Relaxed surfaces of MnPtPd (Pmmm)

Miller indices refer to the conventional cell with roughly a = 23.8 Å, b = 4.0 Å, c = 3.8 Å. A slab's termination, or an adsorbate's site, needn't be the most stable one. Unless it was free, the lattice is the bulk crystal's, which may come from another functional.

A (100) slab (8 Mn, 8 Pd and 8 Pt atoms, net moment 9.5 μB), relaxed in r2SCAN with the first 12 atoms held:
24
Lattice="3.7835 0 0 0 3.9555 0 0 0 36.0509" pbc="T T F"
Pt 1.892 0 13.025
Mn 0 1.978 13.129
Pd 1.892 1.978 15.007
Pd 0 0 15.052
Pd 0 1.978 17.043
Pd 1.892 0 17.081
Mn 0 0 18.964
Pt 1.892 1.978 19.07
Pt 1.892 0 21.015
Mn 0 1.978 20.98
Mn 0 0 22.977
Pt 1.892 1.978 22.977
Pd 0 0 7.174
Pd 1.892 1.978 7.221
Mn 0 1.978 9.053
Pt 1.892 0 9.172
Mn 0 0 11.091
Pt 1.892 1.978 11.104
Pt 1.892 0 24.931
Mn 0 1.978 24.977
Pt 1.892 1.978 26.88
Mn 0 0 27.002
Pd 1.892 0 28.84
Pd 0 1.978 28.878

A (010) slab (24 Mn, 24 Pd and 24 Pt atoms, net moment 29.8 μB), relaxed in r2SCAN with the first 24 atoms held:
72
Lattice="3.7835 0 0 0 23.7619 0 0 0 24.1688" pbc="T T F"
Pt 1.892 0 11.096
Mn 0 1.997 11.096
Pt 1.892 3.907 11.096
Pd 0 5.934 11.096
Pd 1.892 7.97 11.096
Mn 0 9.848 11.096
Pt 1.892 11.881 11.096
Mn 0 13.914 11.096
Pd 1.892 15.792 11.096
Pd 0 17.828 11.096
Pt 1.892 19.855 11.096
Mn 0 21.765 11.096
Mn 0 0 13.073
Pt 1.892 1.962 13.073
Mn 0 4.013 13.073
Pd 1.892 5.896 13.073
Pd 0 7.925 13.073
Pt 1.892 9.952 13.073
Mn 0 11.881 13.073
Pt 1.892 13.81 13.073
Pd 0 15.837 13.073
Pd 1.892 17.866 13.073
Mn 0 19.748 13.073
Pt 1.892 21.8 13.073
Mn 0 2.031 7.057
Pd 0 5.889 7.138
Pd 1.892 7.988 7.146
Mn 0 9.874 7.145
Mn 0 13.888 7.145
Pd 1.892 15.774 7.146
Pd 0 17.873 7.138
Mn 0 21.731 7.057
Pt 1.892 0 7.228
Pt 1.892 3.882 7.243
Pt 1.892 11.881 7.217
Pt 1.892 19.88 7.243
Mn 0 0 9.092
Pt 1.892 1.964 9.122
Mn 0 4.036 9.109
Pd 1.892 5.928 9.125
Pd 0 7.931 9.093
Pt 1.892 9.929 9.132
Mn 0 11.881 9.105
Pt 1.892 13.832 9.132
Pd 0 15.831 9.093
Pd 1.892 17.834 9.125
Mn 0 19.725 9.109
Pt 1.892 21.797 9.122
Pt 1.892 0 15.04
Pd 1.892 7.943 15.045
Pt 1.892 11.881 15.026
Pd 1.892 15.819 15.045
Mn 0 1.999 15.063
Pt 1.892 3.931 15.05
Pd 0 5.934 15.077
Mn 0 9.834 15.065
Mn 0 13.928 15.065
Pd 0 17.828 15.077
Pt 1.892 19.831 15.05
Mn 0 21.763 15.063
Pt 1.892 1.948 16.942
Pt 1.892 9.998 16.924
Pt 1.892 13.764 16.924
Pt 1.892 21.814 16.942
Mn 0 4.008 17.016
Pd 1.892 5.889 17.026
Pd 0 7.99 17.033
Pd 0 15.772 17.033
Pd 1.892 17.873 17.026
Mn 0 19.754 17.016
Mn 0 0 17.115
Mn 0 11.881 17.127

A (211) slab (32 Mn, 32 Pd and 32 Pt atoms, net moment 40.1 μB), relaxed in r2SCAN:
96
Lattice="5.4736 0 0 -0.2432 24.383 0 0 0 25.8501" pbc="T T F"
Mn 2.253 5.665 7.305
Pt 4.982 5.499 7.382
Mn 3.681 3.38 8.093
Pd 2.453 9.601 8.119
Pd 5.186 9.619 8.127
Mn 0.895 15.628 8.124
Pt 0.931 3.374 8.19
Pt 3.619 15.457 8.216
Pd 3.774 7.358 8.847
Mn 5.129 1.176 8.95
Pd 1.045 7.307 8.879
Mn 2.355 13.317 8.887
Pt 5.076 13.347 8.985
Pd 1.029 19.564 8.956
Pd 3.765 19.579 8.955
Pt 2.36 1.2 9.058
Pd 2.378 17.315 9.657
Pd 5.123 17.254 9.712
Mn 3.829 11.103 9.798
Pt 1.087 11.227 9.818
Mn 0.885 23.328 9.753
Pt 2.525 5.065 9.869
Mn 5.245 5.161 9.907
Pt 3.593 23.39 9.885
Mn 2.389 21.084 10.62
Pt 5.119 21.216 10.632
Pd 5.233 8.934 10.725
Pd 2.498 8.972 10.734
Pt 1.139 15.003 10.685
Mn 3.858 15.083 10.728
Mn 1.187 2.883 10.753
Pt 3.932 2.859 10.765
Pd 3.824 18.893 11.54
Mn 2.614 0.616 11.598
Pt 5.364 0.636 11.614
Pd 1.183 6.703 11.64
Pd 3.918 6.68 11.64
Pt 2.509 12.795 11.602
Mn 5.254 12.802 11.584
Pd 1.087 18.924 11.554
Pd 2.518 16.616 12.442
Mn 3.812 22.737 12.44
Pt 1.066 22.772 12.444
Pt 5.346 4.435 12.534
Mn 1.178 10.518 12.462
Pt 3.918 10.614 12.503
Pd 5.257 16.643 12.455
Mn 2.607 4.532 12.57
Pt 3.928 14.382 13.347
Mn 5.239 20.464 13.28
Pt 2.5 20.561 13.316
Pt 1.306 2.224 13.406
Mn 4.034 2.259 13.41
Pd 2.588 8.353 13.395
Pd 5.328 8.381 13.408
Mn 1.194 14.478 13.388
Pt 5.337 12.201 14.248
Pd 1.189 18.294 14.211
Pd 3.928 18.316 14.21
Pt 2.481 24.36 14.237
Pd 1.285 6.072 14.296
Pd 4.022 6.103 14.31
Mn 2.591 12.194 14.266
Mn -0.242 24.38 14.252
Mn 3.987 9.913 15.122
Pd -0.126 16.024 15.116
Pd 2.613 16.062 15.125
Mn 1.185 22.113 15.097
Pt 3.913 22.137 15.085
Pt 2.726 3.78 15.218
Mn -0.017 3.912 15.231
Pt 1.233 9.993 15.165
Mn 2.6 19.835 15.943
Pt 4.253 1.606 15.965
Pt 1.286 13.769 16.033
Pt -0.153 19.931 15.981
Mn 1.487 1.668 16.097
Pd 2.722 7.742 16.138
Mn 4.017 13.893 16.052
Pd -0.006 7.681 16.193
Pt 0.012 23.796 16.792
Pd 1.343 5.432 16.894
Pd 4.081 5.418 16.895
Pt 2.77 11.649 16.865
Mn 2.716 23.82 16.901
Mn 0.017 11.68 16.963
Pd 4.071 17.639 17.003
Pd 1.327 17.69 16.971
Pt 4.227 9.539 17.635
Mn 1.477 9.368 17.726
Pd -0.081 15.395 17.731
Pd 2.66 15.377 17.723
Pt 1.441 21.622 17.66
Mn 4.165 21.616 17.757
Mn 0.119 19.332 18.545
Pt 2.863 19.497 18.468

A (111) slab (32 Mn, 32 Pd and 32 Pt atoms, net moment 40.7 μB), relaxed in r2SCAN with the first 40 atoms held:
96
Lattice="5.4736 0 0 2.6152 23.9187 0 0 0 25.832" pbc="T T F"
Mn 2.615 12.116 10.768
Pt 5.352 12.116 10.768
Pt 1.308 2.105 10.992
Mn 4.044 2.14 10.996
Pd 2.615 16.046 11.22
Pd 5.352 16.001 11.215
Pd 1.308 6.013 11.442
Pd 4.044 6.051 11.446
Mn 2.615 19.932 11.667
Pt 5.352 20.037 11.679
Mn 4.044 9.94 11.893
Pt 1.308 10.043 11.905
Mn 0 0 12.126
Pt 2.737 0 12.126
Pt 6.781 13.876 12.346
Mn 4.044 13.979 12.358
Pt 2.737 3.881 12.572
Mn 5.474 3.987 12.585
Pd 4.044 17.867 12.806
Pd 6.781 17.905 12.81
Pd 2.737 7.918 13.037
Pd 5.474 7.873 13.032
Mn 4.044 21.779 13.256
Pt 6.781 21.813 13.26
Pt 2.737 11.803 13.484
Mn 5.474 11.803 13.484
Mn 1.429 1.827 13.712
Pt 4.166 1.793 13.708
Pd 2.737 15.688 13.931
Pd 5.474 15.733 13.936
Pd 1.429 5.739 14.162
Pd 4.166 5.701 14.158
Mn 5.474 19.619 14.383
Pt 2.737 19.725 14.395
Mn 1.429 9.627 14.61
Pt 4.166 9.73 14.621
Pt 2.737 23.606 14.842
Mn 5.474 23.606 14.842
Pt 4.166 13.563 15.063
Mn 6.903 13.666 15.074
Mn 5.124 4.551 7.256
Pt 2.381 4.391 7.353
Pd 5.294 8.535 7.652
Pd 2.556 8.559 7.662
Mn 5.091 12.417 8.089
Mn 1.09 2.356 8.275
Pt 2.268 12.398 8.252
Pt 3.811 2.364 8.384
Pd 5.306 16.311 8.544
Pd 1.162 6.39 8.616
Pd 2.571 16.291 8.555
Pd 3.904 6.346 8.655
Mn 5.196 20.244 9.022
Pt 2.44 20.363 9.147
Mn 1.176 10.221 9.153
Pt 3.934 10.354 9.163
Mn 2.553 0.258 9.375
Pt 5.255 0.305 9.492
Pt 3.938 14.191 9.596
Mn 6.657 14.321 9.616
Pt 5.388 4.215 9.865
Mn 2.636 4.311 9.897
Pd 3.923 18.213 10.034
Pd 6.649 18.178 9.981
Pd 2.611 8.177 10.317
Pd 5.348 8.213 10.325
Mn 6.631 22.115 10.518
Pt 3.923 22.155 10.49
Pt 5.609 3.553 15.32
Mn 2.864 3.686 15.317
Pd 4.166 17.575 15.516
Pd 6.901 17.552 15.518
Pd 5.592 7.569 15.807
Pd 2.864 7.52 15.857
Mn 6.908 21.469 15.939
Pt 4.168 21.489 15.961
Mn 2.858 11.486 16.228
Pt 1.675 1.511 16.342
Pt 5.517 11.473 16.324
Mn 4.375 1.591 16.464
Pd 5.595 15.386 16.708
Pd 1.484 5.356 16.814
Pd 4.219 5.364 16.822
Pd 2.864 15.425 16.762
Mn 2.885 19.279 17.117
Pt 5.605 19.418 17.15
Pt 1.589 9.456 17.157
Mn 4.292 9.291 17.267
Pt 5.77 23.367 17.44
Pt 1.591 13.246 17.596
Mn 3.019 23.403 17.556
Mn 4.293 13.383 17.74
Pd 4.233 17.295 18.187
Pd 6.969 17.314 18.186
Pt 7.316 21.282 18.442
Mn 4.539 21.252 18.6
